Relaxed structures: Fm-3m Al(110) on P6/mmm ZrB2(10-11)

4 cells of Al(110) on 3 of ZrB2(10-11), with [1-1-2] along [2-1-1-3]; the film is strained by −2.4% and −2.6% in the plane and +2.8% along its normal. The learned potential PET-MAD placed the film on the substrate, for up to three pairs of terminations. DFT then relaxed up to 6 Å on each side of the interface, with the rest of the substrate held and the rest of the film rigid, and the same atoms of each slab alone.

The interface (Al36B36Zr18), relaxed in r2SCAN+rVV10:
90
Lattice="1.5823 4.4825 0 -7.9114 4.4825 0 0 0 38.4" pbc="T T F"
B -3.163 2.47 6.769
B 0.002 2.47 6.769
B -4.745 6.952 6.769
Zr -6.329 5.054 7.016
Zr -3.164 5.054 7.016
Zr 0 5.054 7.016
B -4.745 3.08 7.246
B -1.581 3.08 7.246
B -6.327 7.563 7.246
B -4.746 4.227 8.795
B -1.582 4.227 8.795
B -6.329 8.71 8.795
Zr -3.165 2.265 9.191
Zr 0 2.265 9.191
Zr -4.747 6.747 9.191
B -6.329 4.79 9.5
B -3.165 4.79 9.5
B 0 4.79 9.5
B -1.582 1.422 10.97
B -6.329 5.905 10.97
B -3.164 5.905 10.97
Zr -4.747 3.949 11.325
Zr -1.582 3.949 11.325
Zr -6.329 8.432 11.325
B -3.165 1.976 11.682
B 0 1.976 11.682
B -4.747 6.459 11.682
B -3.165 3.093 13.128
B 0 3.093 13.128
B -4.747 7.576 13.128
Zr -1.585 1.133 13.494
Zr -6.332 5.615 13.487
Zr -3.166 5.616 13.486
B -4.747 3.659 13.846
B -1.581 3.658 13.846
B -6.334 8.143 13.845
B -0.004 0.297 15.318
B -4.751 4.779 15.309
B -1.584 4.778 15.315
Zr -4.756 7.306 15.638
Zr -3.168 2.82 15.659
Zr -0.003 2.826 15.66
B -6.34 5.336 16.01
B -3.17 5.333 16.008
B -0.004 5.34 16.033
B -1.585 2.009 17.449
B -6.336 6.479 17.411
B -3.171 6.492 17.393
Zr -4.758 4.535 17.837
Zr -1.597 4.544 17.845
Zr 0.002 0.057 17.895
B -4.743 7.048 18.043
B -3.183 2.562 18.147
B 0.003 2.573 18.135
Al -3.306 6.326 19.583
Al -6.135 6.554 19.628
Al -1.566 1.731 19.669
Al -3.152 3.749 20.307
Al -0.195 3.758 20.423
Al -7.206 4.593 20.893
Al -1.801 5.562 21.761
Al -5.282 3.125 21.898
Al -6.503 6.896 22.335
Al -0.925 0.706 22.922
Al -2.449 3.184 23.018
Al -4.229 5.315 23.104
Al -0.132 3.043 24.504
Al -6.523 5.253 24.531
Al -1.697 5.313 24.526
Al -4.904 3.047 24.568
Al -0.941 0.812 25.988
Al -2.523 3.053 25.988
Al -4.105 5.295 25.988
Al -5.688 7.536 25.988
Al -4.896 3.05 27.452
Al -0.149 3.05 27.452
Al -6.478 5.292 27.452
Al -1.732 5.292 27.452
Al -0.936 0.808 28.869
Al -2.519 3.049 28.869
Al -4.101 5.291 28.869
Al -5.683 7.532 28.869
Al -4.891 3.047 30.346
Al -0.144 3.047 30.346
Al -6.473 5.288 30.346
Al -1.727 5.288 30.346
Al -0.932 0.804 31.734
Al -2.514 3.045 31.734
Al -4.096 5.286 31.734
Al -5.679 7.528 31.734

The strained slab of Fm-3m Al(110) alone (Al36), relaxed in r2SCAN+rVV10:
36
Lattice="1.5823 4.4825 0 -7.9114 4.4825 0 0 0 25.6" pbc="T T F"
Al -1.01 0.831 7.071
Al -2.592 3.073 7.071
Al -4.175 5.314 7.072
Al -5.757 7.555 7.071
Al -4.966 3.073 8.457
Al -0.219 3.073 8.457
Al -6.548 5.314 8.457
Al -1.801 5.314 8.457
Al -1.012 0.833 9.912
Al -2.594 3.074 9.912
Al -4.176 5.316 9.912
Al -5.759 7.557 9.912
Al -4.968 3.076 11.354
Al -0.222 3.076 11.354
Al -6.551 5.317 11.354
Al -1.804 5.317 11.354
Al -1.014 0.837 12.797
Al -2.596 3.078 12.797
Al -4.179 5.32 12.797
Al -5.761 7.561 12.797
Al -4.969 3.075 14.261
Al -0.222 3.075 14.261
Al -6.552 5.317 14.261
Al -1.805 5.317 14.261
Al -1.01 0.833 15.679
Al -2.592 3.074 15.679
Al -4.174 5.316 15.679
Al -5.756 7.557 15.679
Al -4.964 3.072 17.155
Al -0.218 3.072 17.155
Al -6.547 5.313 17.155
Al -1.8 5.313 17.155
Al -1.005 0.829 18.544
Al -2.587 3.07 18.544
Al -4.17 5.311 18.544
Al -5.752 7.553 18.544
